Relaxed structures: Cmcm YGe3(010) on F-43m BP(110)

6 cells of YGe3(010) on 6 of BP(110), with [100] along [1-1-1]; the film is strained by −1.9% and −4.9% in the plane and +2.3% along its normal. The learned potential PET-MAD placed the film on the substrate, for up to three pairs of terminations. DFT then relaxed up to 6 Å on each side of the interface, with the rest of the substrate held and the rest of the film rigid, and the same atoms of each slab alone.

The interface (84 B, 72 Ge, 84 P and 24 Y atoms), relaxed in r2SCAN+rVV10:
264
Lattice="6.4021 4.527 0 -6.4021 9.0539 0 0 0 56" pbc="T T F"
P 0.001 1.087 6.75
P -3.201 5.614 6.75
P 0.001 5.614 6.75
P 3.201 5.614 6.75
P -3.201 10.141 6.75
P 0.001 10.141 6.75
B 1.602 2.029 7.221
B -1.599 6.556 7.221
B 1.602 6.556 7.221
B 4.803 6.556 7.221
B -1.6 11.083 7.221
B 1.602 11.083 7.221
B 0 0.004 8.469
P -1.6 3.427 8.492
P 1.601 3.427 8.492
P 4.802 3.427 8.492
B -3.201 4.531 8.469
B 0 4.531 8.469
B 3.201 4.531 8.469
P -4.801 7.954 8.492
P -1.6 7.954 8.492
P 1.601 7.954 8.492
B -3.201 9.058 8.469
B 0 9.058 8.469
P 0.001 1.128 10.089
B -1.6 2.262 10.102
B 1.602 2.262 10.102
P -3.2 5.655 10.089
P 0.001 5.655 10.089
P 3.202 5.655 10.089
B -4.801 6.789 10.102
B -1.599 6.789 10.102
B 1.601 6.789 10.102
P -3.2 10.182 10.089
P 0.001 10.182 10.089
B -1.599 11.316 10.102
B 0 0 11.695
P -1.601 3.395 11.695
P 1.6 3.395 11.695
P 4.802 3.395 11.695
B -3.201 4.527 11.695
B 0 4.527 11.695
B 3.201 4.527 11.695
P -4.802 7.922 11.695
P -1.601 7.922 11.695
P 1.6 7.922 11.695
B -3.201 9.054 11.695
B 0 9.054 11.695
P 0 1.132 13.296
B -1.6 2.264 13.296
B 1.6 2.264 13.296
P -3.201 5.659 13.296
P 0 5.659 13.296
P 3.201 5.659 13.296
B -4.802 6.79 13.296
B -1.6 6.79 13.296
B 1.601 6.79 13.296
P -3.201 10.186 13.296
P 0 10.186 13.296
B -1.6 11.317 13.296
B 0 0 14.896
P -1.601 3.395 14.896
P 1.6 3.395 14.896
P 4.802 3.395 14.896
B -3.201 4.527 14.896
B 0 4.527 14.896
B 3.201 4.527 14.896
P -4.802 7.922 14.896
P -1.601 7.922 14.896
P 1.6 7.922 14.896
B -3.201 9.054 14.896
B 0 9.054 14.896
P 0 1.132 16.497
B -1.6 2.264 16.497
B 1.6 2.264 16.497
P -3.201 5.659 16.497
P 0 5.659 16.497
P 3.201 5.659 16.497
B -4.802 6.79 16.497
B -1.6 6.79 16.497
B 1.601 6.79 16.497
P -3.201 10.186 16.497
P 0 10.186 16.497
B -1.6 11.317 16.497
B 0 0 18.098
P -1.601 3.395 18.098
P 1.6 3.395 18.098
P 4.802 3.395 18.098
B -3.201 4.527 18.098
B 0 4.527 18.098
B 3.201 4.527 18.098
P -4.802 7.922 18.098
P -1.601 7.922 18.098
P 1.6 7.922 18.098
B -3.201 9.054 18.098
B 0 9.054 18.098
P 0 1.132 19.698
B -1.6 2.264 19.698
B 1.6 2.264 19.698
P -3.201 5.659 19.698
P 0 5.659 19.698
P 3.201 5.659 19.698
B -4.802 6.79 19.698
B -1.6 6.79 19.698
B 1.601 6.79 19.698
P -3.201 10.186 19.698
P 0 10.186 19.698
B -1.6 11.317 19.698
B 0 0 21.298
P -1.601 3.395 21.298
P 1.6 3.395 21.298
P 4.802 3.395 21.298
B -3.201 4.527 21.298
B 0 4.527 21.298
B 3.201 4.527 21.298
P -4.802 7.922 21.298
P -1.601 7.922 21.298
P 1.6 7.922 21.298
B -3.201 9.054 21.298
B 0 9.054 21.298
P 0.001 1.134 22.884
B -1.602 2.265 22.884
B 1.599 2.263 22.895
P -3.203 5.654 22.915
P -0.003 5.661 22.91
P 3.201 5.665 22.897
B -1.604 6.788 22.902
B 1.596 6.794 22.902
P -3.199 10.185 22.902
P -0.002 10.181 22.909
B -1.599 11.315 22.901
B 1.602 11.311 22.897
P -1.609 3.396 24.476
P 1.591 3.414 24.492
B -0.014 4.534 24.517
B 3.198 4.52 24.488
P -4.796 7.906 24.505
P -1.597 7.897 24.525
P 1.592 7.918 24.52
B -3.196 9.033 24.494
B -0.006 9.046 24.51
B 3.192 9.049 24.523
B -6.388 9.051 24.466
P -1.587 12.454 24.509
P -0.005 1.149 26.05
B 4.795 6.76 26.026
B 1.595 2.271 26.058
P 3.182 5.682 26.094
B -1.603 6.725 26.116
B 1.579 6.783 26.108
P -3.2 10.247 26.079
B -1.58 11.308 26.103
B 1.613 11.275 26.092
P -3.201 5.601 26.197
P 0.009 5.619 26.182
P 0.01 10.162 26.152
B -3.224 8.905 27.397
B 3.185 4.358 27.465
B -0.018 13.549 27.502
P -1.566 3.321 27.602
B 0.023 8.962 27.64
P -1.653 7.896 27.733
P -4.841 7.971 27.704
P 1.607 3.326 27.799
P 4.818 3.43 27.752
B -0.016 4.442 27.753
P 1.608 7.849 27.809
B 3.229 8.988 27.799
Y 1.222 5.687 29.777
Y -3.983 6.322 29.799
Y 0.166 0.441 29.988
Y 3.378 2.708 30.062
Y -1.967 3.546 30.148
Y -0.826 8.717 30.18
Ge 3.87 5.368 31.007
Ge -3.557 9.072 31
Ge -0.264 11.361 31.024
Ge 0.715 3.102 31.096
Ge -1.357 6.109 31.147
Ge 1.781 8.338 31.182
Ge 1.809 1.554 32.621
Ge 5.001 3.844 32.57
Ge -0.313 4.587 32.74
Ge 2.88 6.828 32.73
Ge -2.482 7.628 32.685
Ge 0.735 9.901 32.723
Y -0.864 1.935 33.721
Y 2.354 4.195 33.724
Y -2.992 4.965 33.729
Y 0.201 7.239 33.728
Y -5.145 8.004 33.729
Y -1.944 10.262 33.706
Ge 0.202 0.443 36.05
Ge 3.403 2.706 36.05
Ge 0.732 3.086 35.997
Ge -1.932 3.461 36.05
Ge 3.933 5.35 35.997
Ge 1.268 5.724 36.05
Ge -1.402 6.104 35.997
Ge -4.066 6.478 36.05
Ge 1.799 8.368 35.997
Ge -0.866 8.742 36.05
Ge -3.536 9.122 35.997
Ge -0.335 11.386 35.997
Ge 0.198 0.442 38.526
Ge 3.399 2.706 38.526
Ge 0.734 3.08 38.474
Ge -1.936 3.46 38.526
Ge 3.935 5.343 38.474
Ge 1.265 5.724 38.526
Ge -1.4 6.098 38.474
Ge -4.07 6.478 38.526
Ge 1.801 8.361 38.474
Ge -0.869 8.742 38.526
Ge -3.534 9.116 38.474
Ge -0.333 11.379 38.474
Y 1.799 1.572 40.808
Y 5 3.836 40.808
Y -0.335 4.59 40.808
Y 2.866 6.854 40.808
Y -2.469 7.608 40.808
Y 0.732 9.872 40.808
Ge -0.868 1.95 41.846
Ge 2.333 4.213 41.846
Ge -3.002 4.968 41.846
Ge 0.199 7.231 41.846
Ge -5.136 7.986 41.846
Ge -1.935 10.249 41.846
Ge 0.199 0.443 43.442
Ge 3.401 2.707 43.442
Ge -1.935 3.461 43.442
Ge 1.267 5.724 43.442
Ge -4.069 6.479 43.442
Ge -0.867 8.742 43.442
Y 0.733 3.083 44.481
Y 3.934 5.347 44.481
Y -1.401 6.101 44.481
Y 1.8 8.365 44.481
Y -3.535 9.119 44.481
Y -0.334 11.383 44.481
Ge 1.804 1.576 46.835
Ge -0.87 1.953 46.773
Ge 5.005 3.84 46.835
Ge 2.331 4.216 46.773
Ge -0.33 4.594 46.835
Ge -3.004 4.971 46.773
Ge 2.871 6.858 46.835
Ge 0.197 7.234 46.773
Ge -2.464 7.612 46.835
Ge -5.138 7.989 46.773
Ge 0.737 9.876 46.835
Ge -1.937 10.252 46.773
Ge 1.804 1.565 49.328
Ge -0.861 1.943 49.282
Ge 5.005 3.829 49.328
Ge 2.34 4.206 49.282
Ge -0.33 4.583 49.328
Ge -2.995 4.961 49.282
Ge 2.871 6.847 49.328
Ge 0.206 7.224 49.282
Ge -2.464 7.601 49.328
Ge -5.129 7.979 49.282
Ge 0.737 9.865 49.328
Ge -1.928 10.242 49.282

The strained slab of Cmcm YGe3(010) alone (72 Ge and 24 Y atoms), relaxed in r2SCAN+rVV10:
96
Lattice="6.4021 4.527 0 -6.4021 9.0539 0 0 0 32" pbc="T T F"
Y 0.188 0.431 6.499
Y 3.389 2.695 6.499
Y -1.946 3.449 6.499
Y 1.255 5.713 6.499
Y -4.08 6.467 6.499
Y -0.879 8.731 6.499
Ge 0.721 3.072 7.202
Ge 3.922 5.336 7.202
Ge -1.413 6.09 7.202
Ge 1.788 8.354 7.202
Ge -3.547 9.108 7.202
Ge -0.346 11.372 7.202
Ge 1.788 1.563 8.856
Ge 4.989 3.827 8.856
Ge -0.346 4.581 8.856
Ge 2.855 6.845 8.856
Ge -2.48 7.599 8.856
Ge 0.721 9.863 8.856
Y -0.879 1.94 9.888
Y 2.322 4.204 9.888
Y -3.013 4.958 9.888
Y 0.188 7.222 9.888
Y -5.147 7.976 9.888
Y -1.946 10.24 9.888
Ge 0.188 0.431 12.206
Ge 3.389 2.695 12.206
Ge 0.719 3.075 12.153
Ge -1.946 3.449 12.206
Ge 3.92 5.338 12.153
Ge 1.255 5.712 12.206
Ge -1.415 6.093 12.153
Ge -4.08 6.467 12.206
Ge 1.786 8.356 12.153
Ge -0.879 8.73 12.206
Ge -3.549 9.111 12.153
Ge -0.348 11.374 12.153
Ge 0.721 3.068 14.63
Ge 3.922 5.332 14.63
Ge -1.413 6.086 14.63
Ge 1.788 8.35 14.63
Ge -3.547 9.104 14.63
Ge -0.347 11.368 14.63
Ge 0.184 0.431 14.683
Ge 3.385 2.694 14.683
Ge -1.95 3.449 14.683
Ge 1.251 5.712 14.683
Ge -4.084 6.467 14.683
Ge -0.883 8.73 14.683
Y 1.786 1.561 16.964
Y 4.987 3.824 16.964
Y -0.348 4.579 16.964
Y 2.853 6.842 16.964
Y -2.482 7.597 16.964
Y 0.719 9.86 16.964
Ge -0.882 1.938 18.002
Ge 2.319 4.202 18.002
Ge -3.016 4.956 18.002
Ge 0.185 7.22 18.002
Ge -5.15 7.974 18.002
Ge -1.949 10.238 18.002
Ge 0.186 0.431 19.599
Ge 3.387 2.695 19.599
Ge -1.948 3.45 19.599
Ge 1.253 5.713 19.599
Ge -4.082 6.468 19.599
Ge -0.881 8.731 19.599
Y 0.719 3.072 20.637
Y 3.92 5.335 20.637
Y -1.415 6.09 20.637
Y 1.786 8.353 20.637
Y -3.549 9.108 20.637
Y -0.348 11.371 20.637
Ge -0.884 1.941 22.929
Ge 2.317 4.205 22.929
Ge -3.018 4.959 22.929
Ge 0.183 7.223 22.929
Ge -5.152 7.977 22.929
Ge -1.951 10.241 22.929
Ge 1.791 1.565 22.991
Ge 4.992 3.828 22.991
Ge -0.343 4.583 22.991
Ge 2.858 6.846 22.991
Ge -2.477 7.601 22.991
Ge 0.724 9.864 22.991
Ge -0.874 1.931 25.438
Ge 2.327 4.195 25.438
Ge -3.008 4.949 25.438
Ge 0.193 7.213 25.438
Ge -5.143 7.967 25.438
Ge -1.941 10.231 25.438
Ge 1.791 1.554 25.485
Ge 4.992 3.817 25.485
Ge -0.343 4.572 25.485
Ge 2.858 6.835 25.485
Ge -2.477 7.59 25.485
Ge 0.724 9.853 25.485

The interface (84 B, 72 Ge, 84 P and 24 Y atoms), relaxed in r2SCAN+rVV10:
264
Lattice="6.4021 4.527 0 -6.4021 9.0539 0 0 0 56" pbc="T T F"
P 0.001 1.087 6.758
P -3.201 5.614 6.758
P 0.001 5.614 6.758
P 3.201 5.614 6.758
P -3.201 10.141 6.758
P 0.001 10.141 6.758
B 1.602 2.029 7.229
B -1.599 6.556 7.229
B 1.602 6.556 7.229
B 4.803 6.556 7.229
B -1.6 11.083 7.229
B 1.602 11.083 7.229
B 0 0.004 8.477
P -1.6 3.427 8.499
P 1.601 3.427 8.499
P 4.802 3.427 8.499
B -3.201 4.531 8.477
B 0 4.531 8.477
B 3.201 4.531 8.477
P -4.801 7.954 8.499
P -1.6 7.954 8.499
P 1.601 7.954 8.499
B -3.201 9.058 8.477
B 0 9.058 8.477
P 0.001 1.128 10.097
B -1.6 2.262 10.11
B 1.602 2.262 10.11
P -3.2 5.655 10.097
P 0.001 5.655 10.097
P 3.202 5.655 10.097
B -4.801 6.789 10.11
B -1.599 6.789 10.11
B 1.601 6.789 10.11
P -3.2 10.182 10.097
P 0.001 10.182 10.097
B -1.599 11.316 10.11
B 0 0 11.703
P -1.601 3.395 11.703
P 1.6 3.395 11.703
P 4.802 3.395 11.703
B -3.201 4.527 11.703
B 0 4.527 11.703
B 3.201 4.527 11.703
P -4.802 7.922 11.703
P -1.601 7.922 11.703
P 1.6 7.922 11.703
B -3.201 9.054 11.703
B 0 9.054 11.703
P 0 1.132 13.304
B -1.6 2.264 13.304
B 1.6 2.264 13.304
P -3.201 5.659 13.304
P 0 5.659 13.304
P 3.201 5.659 13.304
B -4.802 6.79 13.304
B -1.6 6.79 13.304
B 1.601 6.79 13.304
P -3.201 10.186 13.304
P 0 10.186 13.304
B -1.6 11.317 13.304
B 0 0 14.904
P -1.601 3.395 14.904
P 1.6 3.395 14.904
P 4.802 3.395 14.904
B -3.201 4.527 14.904
B 0 4.527 14.904
B 3.201 4.527 14.904
P -4.802 7.922 14.904
P -1.601 7.922 14.904
P 1.6 7.922 14.904
B -3.201 9.054 14.904
B 0 9.054 14.904
P 0 1.132 16.505
B -1.6 2.264 16.505
B 1.6 2.264 16.505
P -3.201 5.659 16.505
P 0 5.659 16.505
P 3.201 5.659 16.505
B -4.802 6.79 16.505
B -1.6 6.79 16.505
B 1.601 6.79 16.505
P -3.201 10.186 16.505
P 0 10.186 16.505
B -1.6 11.317 16.505
B 0 0 18.105
P -1.601 3.395 18.105
P 1.6 3.395 18.105
P 4.802 3.395 18.105
B -3.201 4.527 18.105
B 0 4.527 18.105
B 3.201 4.527 18.105
P -4.802 7.922 18.105
P -1.601 7.922 18.105
P 1.6 7.922 18.105
B -3.201 9.054 18.105
B 0 9.054 18.105
P 0 1.132 19.706
B -1.6 2.264 19.706
B 1.6 2.264 19.706
P -3.201 5.659 19.706
P 0 5.659 19.706
P 3.201 5.659 19.706
B -4.802 6.79 19.706
B -1.6 6.79 19.706
B 1.601 6.79 19.706
P -3.201 10.186 19.706
P 0 10.186 19.706
B -1.6 11.317 19.706
B 0 0 21.306
P -1.601 3.395 21.306
P 1.6 3.395 21.306
P 4.802 3.395 21.306
B -3.201 4.527 21.306
B 0 4.527 21.306
B 3.201 4.527 21.306
P -4.802 7.922 21.306
P -1.601 7.922 21.306
P 1.6 7.922 21.306
B -3.201 9.054 21.306
B 0 9.054 21.306
P 0.003 1.127 22.918
B 1.604 2.263 22.923
P -3.196 5.661 22.891
P 0.004 5.659 22.894
P 3.201 5.654 22.909
B -4.798 6.795 22.911
B -1.601 6.796 22.896
B 1.602 6.79 22.901
B 4.806 6.782 22.906
P -3.204 10.188 22.928
P 0.002 10.19 22.913
B -1.599 11.319 22.911
P -1.584 3.39 24.5
P 1.613 3.386 24.543
B -3.192 4.522 24.472
B 0.014 4.518 24.481
B 3.209 4.524 24.515
P -4.803 7.923 24.522
P -1.612 7.943 24.485
P 1.604 7.936 24.489
B -6.393 9.051 24.53
B -0.006 9.06 24.516
P -1.599 12.442 24.518
B -3.212 9.071 24.555
P -3.202 5.666 26.041
P -0.004 5.696 26.021
B -1.607 6.792 26.027
B -1.565 2.24 26.106
P 3.215 5.689 26.094
B 1.602 6.786 26.067
P -0.007 10.176 26.144
B -1.603 11.299 26.121
B 1.595 11.279 26.094
P 0.028 1.12 26.154
B 1.6 2.277 26.207
P -3.197 10.163 26.236
P -1.569 3.476 27.602
P 4.789 3.459 27.639
B -0.076 4.691 27.643
P 1.608 7.948 27.625
B 3.204 9.025 27.555
P 1.549 3.586 27.738
B 3.216 4.591 27.677
P -4.778 7.815 27.719
P -1.528 7.824 27.67
B -6.341 9.003 27.73
B -0.01 9.012 27.71
B -3.177 8.909 27.823
Ge -0.735 6.108 29.179
Ge -3.019 5.204 29.46
Ge 0.401 0.862 29.61
Ge 3.299 5.528 29.553
Ge -1.847 11.28 29.559
Ge -0.039 9.568 29.8
Ge -1.749 3.027 29.901
Ge -4.773 6.804 29.945
Ge 1.463 7.125 29.862
Ge -3.486 9.459 29.913
Ge 1.497 2.999 30.021
Ge 5.079 4.219 30.949
Y 2.543 4.636 32.336
Y -2.669 5.338 32.261
Y -4.818 8.426 32.324
Y -1.631 10.556 32.33
Y -0.528 2.357 32.39
Y 0.422 7.709 32.351
Ge 2.138 1.992 33.322
Ge -0.061 5.006 33.326
Ge 3.145 7.259 33.292
Ge -2.213 7.958 33.35
Ge 1.072 10.291 33.306
Ge 5.304 4.227 33.395
Ge 1.028 3.475 34.937
Ge 4.229 5.739 34.937
Ge -1.106 6.493 34.937
Ge 2.095 8.757 34.937
Ge -3.24 9.511 34.937
Ge -0.039 11.775 34.937
Y 0.494 0.834 35.976
Y 3.695 3.097 35.976
Y -1.64 3.852 35.976
Y 1.561 6.115 35.976
Y -3.774 6.87 35.976
Y -0.573 9.133 35.976
Ge 2.094 1.969 38.257
Ge -0.571 2.343 38.31
Ge 5.295 4.232 38.257
Ge 2.63 4.607 38.31
Ge -0.04 4.987 38.257
Ge -2.705 5.361 38.31
Ge 3.161 7.25 38.257
Ge 0.496 7.625 38.31
Ge -2.174 8.005 38.257
Ge -4.839 8.379 38.31
Ge 1.027 10.268 38.257
Ge -1.638 10.643 38.31
Ge 2.096 1.963 40.735
Ge 5.297 4.226 40.735
Ge -0.038 4.981 40.735
Ge 3.163 7.244 40.735
Ge -2.172 7.998 40.735
Ge 1.029 10.262 40.735
Ge -0.574 2.343 40.787
Ge 2.627 4.606 40.787
Ge -2.708 5.361 40.787
Ge 0.493 7.624 40.787
Ge -4.842 8.379 40.787
Ge -1.641 10.642 40.787
Y 1.027 3.473 43.068
Y 4.228 5.737 43.068
Y -1.107 6.491 43.068
Y 2.094 8.754 43.068
Y -3.241 9.509 43.068
Y -0.04 11.772 43.068
Ge 0.493 0.832 44.106
Ge 3.694 3.096 44.106
Ge -1.641 3.85 44.106
Ge 1.56 6.114 44.106
Ge -3.775 6.868 44.106
Ge -0.574 9.132 44.106
Ge -0.572 2.345 45.699
Ge 2.629 4.609 45.699
Ge -2.706 5.363 45.699
Ge 0.495 7.627 45.699
Ge -4.84 8.381 45.699
Ge -1.639 10.645 45.699
Y 2.096 1.967 46.709
Y 5.297 4.23 46.709
Y -0.038 4.985 46.709
Y 3.163 7.248 46.709
Y -2.172 8.003 46.709
Y 1.029 10.266 46.709
Ge 0.499 0.832 49.2
Ge 3.7 3.096 49.2
Ge 1.037 3.48 49.244
Ge -1.635 3.85 49.2
Ge 4.238 5.744 49.244
Ge 1.566 6.114 49.2
Ge -1.097 6.498 49.244
Ge -3.769 6.868 49.2
Ge 2.104 8.761 49.244
Ge -0.568 9.132 49.2
Ge -3.231 9.516 49.244
Ge -0.03 11.779 49.244

The strained slab of Cmcm YGe3(010) alone (72 Ge and 24 Y atoms), relaxed in r2SCAN+rVV10:
96
Lattice="6.4021 4.527 0 -6.4021 9.0539 0 0 0 32" pbc="T T F"
Ge 0.409 0.663 6.483
Ge 3.61 2.926 6.482
Ge -1.726 3.68 6.482
Ge 1.475 5.943 6.483
Ge -3.859 6.698 6.482
Ge -0.658 8.962 6.482
Ge 0.943 3.304 6.554
Ge 4.144 5.567 6.554
Ge -1.191 6.322 6.554
Ge 2.01 8.585 6.554
Ge -3.326 9.339 6.553
Ge -0.125 11.602 6.554
Ge 0.407 0.665 8.968
Ge 3.608 2.928 8.967
Ge -1.726 3.684 8.967
Ge 1.475 5.947 8.967
Ge -3.861 6.701 8.967
Ge -0.66 8.965 8.967
Ge 0.941 3.305 9.06
Ge 4.142 5.568 9.06
Ge -1.193 6.323 9.06
Ge 2.007 8.587 9.06
Ge -3.326 9.341 9.059
Ge -0.125 11.605 9.06
Y -0.66 2.175 11.362
Y 2.541 4.438 11.362
Y -2.794 5.192 11.362
Y 0.407 7.456 11.362
Y -4.928 8.21 11.362
Y -1.727 10.474 11.362
Ge 2.007 1.798 12.4
Ge 5.208 4.061 12.4
Ge -0.127 4.815 12.4
Ge 3.074 7.079 12.4
Ge -2.261 7.833 12.4
Ge 0.94 10.097 12.4
Ge 0.941 3.309 13.996
Ge 4.142 5.572 13.996
Ge -1.193 6.327 13.996
Ge 2.008 8.59 13.996
Ge -3.327 9.345 13.996
Ge -0.126 11.608 13.996
Y 0.407 0.667 15.035
Y 3.608 2.931 15.035
Y -1.727 3.685 15.035
Y 1.474 5.949 15.035
Y -3.861 6.703 15.035
Y -0.66 8.967 15.035
Ge 2.007 1.802 17.316
Ge 5.208 4.066 17.316
Ge -0.127 4.82 17.316
Ge 3.074 7.084 17.316
Ge -2.261 7.838 17.316
Ge 0.94 10.101 17.316
Ge -0.658 2.176 17.369
Ge 2.543 4.44 17.369
Ge -2.791 5.194 17.369
Ge 0.41 7.458 17.369
Ge -4.926 8.212 17.369
Ge -1.725 10.476 17.369
Ge 2.009 1.796 19.794
Ge -0.661 2.176 19.846
Ge 5.21 4.059 19.794
Ge 2.54 4.44 19.846
Ge -0.125 4.814 19.794
Ge -2.795 5.194 19.846
Ge 3.076 7.077 19.794
Ge 0.406 7.458 19.846
Ge -2.259 7.832 19.794
Ge -4.929 8.212 19.846
Ge 0.942 10.095 19.794
Ge -1.728 10.476 19.846
Y 0.942 3.306 22.106
Y 4.143 5.57 22.106
Y -1.192 6.324 22.106
Y 2.009 8.588 22.106
Y -3.326 9.342 22.106
Y -0.125 11.606 22.106
Ge 0.408 0.667 23.138
Ge 3.61 2.93 23.138
Ge -1.726 3.685 23.138
Ge 1.475 5.948 23.138
Ge -3.86 6.703 23.138
Ge -0.659 8.966 23.138
Ge -0.658 2.178 24.818
Ge 2.543 4.442 24.818
Ge -2.792 5.196 24.818
Ge 0.409 7.46 24.818
Ge -4.926 8.214 24.818
Ge -1.725 10.478 24.818
Y 2.009 1.802 25.487
Y 5.21 4.066 25.487
Y -0.125 4.82 25.487
Y 3.076 7.084 25.487
Y -2.259 7.838 25.487
Y 0.942 10.102 25.487
